Relaxed structures: P63/mcm Ti5Si3(0001) on P63/mmc Ru(0001)

1 cell of Ti5Si3(0001) on 7 of Ru(0001), with [11-20] along [5-4-10]; the film is strained by −4.0% and −4.0% in the plane and +1.9% along its normal. The learned potential PET-MAD placed the film on the substrate, for up to three pairs of terminations. DFT then relaxed up to 6 Å on each side of the interface, with the rest of the substrate held and the rest of the film rigid, and the same atoms of each slab alone.

The interface (42 Ru, 15 Si and 25 Ti atoms), relaxed in r2SCAN+rVV10:
82
Lattice="-1.3496 7.0126 0 -5.3983 -4.6751 0 0 0 38.4" pbc="T T F"
Ru -5.397 -3.118 7.075
Ru -4.048 -0.78 7.075
Ru -1.349 -0.78 7.075
Ru -5.397 1.557 7.075
Ru -2.698 1.557 7.075
Ru -4.048 3.895 7.075
Ru -1.349 3.895 7.075
Ru -5.398 -1.558 9.127
Ru -2.699 -1.558 9.127
Ru -4.049 0.779 9.127
Ru -1.349 0.78 9.127
Ru -5.398 3.117 9.127
Ru -2.699 3.117 9.127
Ru -1.349 5.455 9.127
Ru -5.399 -3.118 11.279
Ru -4.049 -0.78 11.279
Ru -1.35 -0.78 11.279
Ru -5.399 1.557 11.279
Ru -2.7 1.557 11.279
Ru -4.049 3.895 11.279
Ru -1.35 3.895 11.279
Ru -5.403 -1.569 13.41
Ru -2.703 -1.561 13.412
Ru -4.053 0.776 13.414
Ru -1.353 0.78 13.413
Ru -5.401 3.116 13.434
Ru -2.712 3.12 13.412
Ru -1.346 5.458 13.41
Ru -5.373 -3.12 15.544
Ru -4.056 -0.802 15.522
Ru -1.333 -0.776 15.521
Ru -5.411 1.583 15.544
Ru -2.714 1.569 15.521
Ru -4.066 3.87 15.546
Ru -1.351 3.895 15.48
Ru -5.418 -1.531 17.628
Ru -2.682 -1.534 17.602
Ru -4.037 0.75 17.599
Ru -1.385 0.779 17.599
Ru -2.668 3.113 17.626
Ru -1.37 5.425 17.626
Ru -5.4 3.113 18.358
Si -5.383 0.948 19.619
Si -0.536 1.843 19.616
Si -3.532 4.212 19.619
Ti -4.019 -1.149 19.816
Ti -1.049 -0.571 19.82
Ti -3.035 1.712 19.819
Ti -1.35 3.893 20.791
Ti -5.399 3.114 20.942
Ti -2.374 -1.739 22.236
Ti -4.364 0.584 22.235
Ti -1.358 1.146 22.234
Si -4.843 -1.84 22.269
Si -3.218 2.772 22.268
Si -1.386 6.071 22.268
Ti -1.35 3.893 23.54
Ti -5.398 3.114 23.555
Ti -4.032 -1.155 24.857
Ti -1.036 -0.581 24.857
Si -5.362 0.919 24.858
Ti -3.031 1.728 24.858
Si -0.569 1.84 24.857
Si -3.517 4.244 24.857
Ti -5.398 3.115 26.155
Ti -1.351 3.893 26.154
Si -4.832 -1.85 27.421
Si -3.233 2.767 27.423
Si -1.382 6.087 27.421
Ti -2.366 -1.731 27.464
Ti -4.361 0.572 27.461
Ti -1.369 1.149 27.461
Ti -5.399 3.115 28.788
Ti -1.351 3.893 28.787
Ti -4.021 -1.145 29.881
Ti -1.053 -0.574 29.881
Ti -3.03 1.711 29.88
Si -5.387 0.93 30.158
Si -0.553 1.858 30.162
Si -3.513 4.219 30.16
Ti -5.401 3.117 31.392
Ti -1.349 3.897 31.392

The strained slab of P63/mcm Ti5Si3(0001) alone (15 Si and 25 Ti atoms), relaxed in r2SCAN+rVV10:
40
Lattice="-1.3496 7.0126 0 -5.3983 -4.6751 0 0 0 25.6" pbc="T T F"
Si -0.589 1.827 6.85
Si -5.343 0.913 6.862
Si -3.522 4.264 6.859
Ti -4.034 -1.157 7.115
Ti -1.036 -0.58 7.11
Ti -3.034 1.73 7.113
Ti -5.403 3.117 8.064
Ti -1.351 3.89 8.064
Si -4.839 -1.853 9.516
Ti -2.368 -1.736 9.544
Ti -4.368 0.575 9.546
Ti -1.367 1.153 9.541
Si -3.237 2.774 9.512
Si -1.378 6.084 9.509
Ti -5.401 3.113 10.812
Ti -1.353 3.894 10.812
Ti -4.035 -1.155 12.118
Ti -1.038 -0.581 12.117
Si -5.364 0.919 12.119
Ti -3.033 1.728 12.119
Si -0.572 1.841 12.118
Si -3.519 4.244 12.117
Ti -5.4 3.115 13.415
Ti -1.354 3.893 13.415
Si -4.834 -1.85 14.681
Ti -2.368 -1.731 14.724
Ti -4.363 0.572 14.721
Ti -1.372 1.149 14.721
Si -3.235 2.767 14.683
Si -1.385 6.087 14.681
Ti -5.401 3.115 16.049
Ti -1.353 3.894 16.048
Ti -4.024 -1.145 17.141
Ti -1.055 -0.574 17.142
Ti -3.033 1.712 17.14
Si -5.39 0.93 17.419
Si -0.555 1.858 17.422
Si -3.515 4.219 17.421
Ti -5.403 3.118 18.652
Ti -1.352 3.897 18.653

The interface (42 Ru, 15 Si and 25 Ti atoms), relaxed in r2SCAN+rVV10:
82
Lattice="-1.3496 7.0126 0 -5.3983 -4.6751 0 0 0 38.4" pbc="T T F"
Ru -5.397 -3.118 6.896
Ru -4.048 -0.78 6.896
Ru -1.349 -0.78 6.896
Ru -5.397 1.557 6.896
Ru -2.698 1.557 6.896
Ru -4.048 3.895 6.896
Ru -1.349 3.895 6.896
Ru -5.398 -1.558 8.948
Ru -2.699 -1.558 8.948
Ru -4.049 0.779 8.948
Ru -1.349 0.78 8.948
Ru -5.398 3.117 8.948
Ru -2.699 3.117 8.948
Ru -1.349 5.455 8.948
Ru -5.399 -3.118 11.099
Ru -4.049 -0.78 11.099
Ru -1.35 -0.78 11.099
Ru -5.399 1.557 11.099
Ru -2.7 1.557 11.099
Ru -4.049 3.895 11.099
Ru -1.35 3.895 11.099
Ru -2.698 -1.548 13.199
Ru -4.042 0.767 13.199
Ru -1.366 0.775 13.199
Ru -5.402 3.115 13.214
Ru -5.412 -1.552 13.274
Ru -2.688 3.119 13.276
Ru -1.356 5.44 13.275
Ru -5.41 -3.2 15.281
Ru -5.321 1.585 15.28
Ru -4.115 3.944 15.281
Ru -3.993 -0.78 15.355
Ru -1.373 -0.734 15.358
Ru -2.728 1.508 15.363
Ru -1.348 3.894 15.463
Ru -4.95 -1.955 17.34
Ru -3.264 2.94 17.341
Ru -1.227 6.031 17.342
Ru -2.438 -1.506 17.742
Ru -4.133 0.537 17.719
Ru -1.514 0.983 17.726
Ti -1.344 3.891 18.407
Ru -5.399 3.113 18.665
Si -5.399 0.909 19.798
Si -0.553 1.882 19.802
Si -3.483 4.209 19.8
Ti -4.026 -1.155 19.911
Ti -1.033 -0.582 19.912
Ti -3.026 1.724 19.91
Ti -5.394 3.111 21.134
Ti -1.345 3.893 21.146
Si -4.82 -1.848 22.468
Ti -2.362 -1.734 22.453
Ti -4.358 0.573 22.454
Ti -1.362 1.147 22.454
Si -3.227 2.758 22.468
Si -1.384 6.088 22.47
Ti -5.393 3.112 23.754
Ti -1.344 3.889 23.759
Ti -4.025 -1.161 25.063
Ti -1.029 -0.581 25.062
Si -5.356 0.917 25.063
Ti -3.028 1.724 25.062
Si -0.565 1.838 25.062
Si -3.51 4.241 25.062
Ti -5.394 3.112 26.356
Ti -1.344 3.888 26.359
Si -4.819 -1.866 27.641
Si -3.243 2.763 27.636
Si -1.371 6.095 27.637
Ti -2.355 -1.736 27.659
Ti -4.359 0.565 27.657
Ti -1.366 1.151 27.658
Ti -1.347 3.889 28.958
Ti -5.395 3.109 29.074
Ti -4.01 -1.122 30.064
Ti -1.074 -0.586 30.062
Ti -3.004 1.691 30.062
Si -5.394 0.931 30.358
Si -0.533 1.86 30.357
Si -3.51 4.202 30.358
Ti -1.349 3.889 31.54

The strained slab of P63/mcm Ti5Si3(0001) alone (15 Si and 25 Ti atoms), relaxed in r2SCAN+rVV10:
40
Lattice="-1.3496 7.0126 0 -5.3983 -4.6751 0 0 0 26.88" pbc="T T F"
Ti -1.349 3.892 6.933
Si -5.359 0.941 8.084
Si -0.545 1.826 8.077
Si -3.533 4.228 8.092
Ti -4.046 -1.148 8.442
Ti -1.036 -0.603 8.437
Ti -3.009 1.73 8.437
Ti -5.399 3.111 9.388
Ti -1.342 3.888 9.514
Ti -2.35 -1.745 10.842
Ti -4.37 0.563 10.841
Ti -1.361 1.16 10.838
Si -3.245 2.758 10.845
Si -1.374 6.099 10.849
Si -4.814 -1.866 10.853
Ti -5.392 3.109 12.142
Ti -1.346 3.888 12.129
Ti -4.025 -1.163 13.443
Ti -1.029 -0.583 13.442
Si -5.356 0.915 13.443
Ti -3.029 1.722 13.443
Si -0.565 1.836 13.442
Si -3.51 4.239 13.442
Ti -5.394 3.11 14.736
Ti -1.344 3.886 14.739
Si -4.819 -1.868 16.021
Ti -2.356 -1.738 16.039
Ti -4.359 0.563 16.038
Ti -1.366 1.149 16.038
Si -3.243 2.761 16.016
Si -1.372 6.093 16.017
Ti -1.347 3.887 17.338
Ti -5.395 3.107 17.454
Ti -4.01 -1.124 18.444
Ti -1.074 -0.588 18.443
Ti -3.004 1.689 18.442
Si -5.394 0.929 18.738
Si -0.533 1.858 18.737
Si -3.511 4.2 18.738
Ti -1.35 3.887 19.92

The interface (42 Ru, 15 Si and 25 Ti atoms), relaxed in r2SCAN+rVV10:
82
Lattice="-1.3496 7.0126 0 -5.3983 -4.6751 0 0 0 38.4" pbc="T T F"
Ru -5.397 -3.118 7.27
Ru -4.048 -0.78 7.27
Ru -1.349 -0.78 7.27
Ru -5.397 1.557 7.27
Ru -2.698 1.557 7.27
Ru -4.048 3.895 7.27
Ru -1.349 3.895 7.27
Ru -5.398 -1.558 9.322
Ru -2.699 -1.558 9.322
Ru -4.049 0.779 9.322
Ru -1.349 0.78 9.322
Ru -5.398 3.117 9.322
Ru -2.699 3.117 9.322
Ru -1.349 5.455 9.322
Ru -5.399 -3.118 11.473
Ru -4.049 -0.78 11.473
Ru -1.35 -0.78 11.473
Ru -5.399 1.557 11.473
Ru -2.7 1.557 11.473
Ru -4.049 3.895 11.473
Ru -1.35 3.895 11.473
Ru -5.417 -1.57 13.603
Ru -2.7 -1.561 13.619
Ru -4.055 0.824 13.609
Ru -1.355 0.798 13.607
Ru -5.435 3.089 13.611
Ru -2.685 3.106 13.607
Ru -1.311 5.436 13.608
Ru -4.151 -0.694 15.598
Ru -1.224 -0.734 15.602
Ru -4.074 3.767 15.607
Ru -5.384 -3.134 15.772
Ru -2.724 1.556 15.779
Ru -1.337 3.917 15.77
Ru -5.399 1.557 16.044
Ru -2.698 -1.549 17.367
Ru -5.198 -1.43 17.835
Ru -1.336 0.554 17.842
Ru -2.89 3.24 17.837
Ru -3.948 0.948 18.517
Ru -5.571 3.131 18.515
Ru -1.249 5.307 18.523
Ti -1.342 2.348 19.45
Ti -2.686 -1.547 19.55
Ti -5.056 -0.159 20.699
Ti -0.302 -0.193 20.698
Ti -4.057 2.721 20.695
Si -4.583 -2.671 20.758
Si -2.714 0.654 20.761
Si -2.119 4.385 20.765
Ti -2.691 -1.547 22.057
Ti -1.337 2.347 22.073
Ti -4.371 -3.714 23.378
Si -4.857 -1.193 23.359
Si -1.3 0.152 23.36
Ti -3.725 0.993 23.377
Si -3.261 3.411 23.354
Ti -1.321 5.091 23.378
Ti -2.69 -1.55 24.656
Ti -1.34 2.35 24.66
Si -4.571 -2.677 25.953
Ti -5.054 -0.16 25.952
Ti -0.307 -0.193 25.953
Si -2.727 0.647 25.952
Ti -4.058 2.724 25.952
Si -2.119 4.399 25.952
Ti -2.688 -1.546 27.252
Ti -1.341 2.348 27.252
Ti -4.371 -3.717 28.521
Ti -3.729 0.993 28.524
Ti -1.32 5.093 28.521
Si -4.856 -1.207 28.555
Si -1.312 0.158 28.559
Si -3.252 3.42 28.557
Ti -2.691 -1.547 29.961
Ti -1.339 2.35 29.962
Ti -0.259 -0.206 30.989
Ti -5.063 -0.115 30.991
Ti -4.091 2.695 30.992
Si -4.572 -2.674 31.119
Si -2.724 0.647 31.115
Si -2.121 4.401 31.117

The strained slab of P63/mcm Ti5Si3(0001) alone (15 Si and 25 Ti atoms), relaxed in r2SCAN+rVV10:
40
Lattice="-1.3496 7.0126 0 -5.3983 -4.6751 0 0 0 25.6" pbc="T T F"
Ti -2.669 -1.547 6.922
Ti -1.318 2.346 6.922
Si -4.554 -2.66 8.141
Si -2.687 0.64 8.14
Si -2.112 4.389 8.136
Ti -5.035 -0.161 8.476
Ti -0.279 -0.194 8.479
Ti -4.036 2.722 8.477
Ti -2.668 -1.548 9.536
Ti -1.32 2.349 9.536
Ti -4.353 -3.707 10.905
Si -4.837 -1.196 10.902
Si -1.282 0.153 10.905
Ti -3.7 0.991 10.903
Si -3.241 3.412 10.904
Ti -1.307 5.086 10.904
Ti -2.671 -1.548 12.185
Ti -1.32 2.349 12.185
Si -4.552 -2.676 13.488
Ti -5.035 -0.16 13.487
Ti -0.288 -0.193 13.489
Si -2.708 0.648 13.487
Ti -4.039 2.724 13.488
Si -2.1 4.4 13.487
Ti -2.669 -1.546 14.788
Ti -1.322 2.348 14.788
Ti -4.352 -3.716 16.057
Si -4.837 -1.206 16.091
Si -1.293 0.159 16.094
Ti -3.71 0.994 16.059
Si -3.233 3.42 16.093
Ti -1.301 5.094 16.056
Ti -2.672 -1.546 17.496
Ti -1.32 2.35 17.497
Ti -0.24 -0.206 18.524
Ti -5.044 -0.114 18.526
Ti -4.072 2.695 18.527
Si -4.553 -2.674 18.654
Si -2.705 0.647 18.65
Si -2.102 4.401 18.652
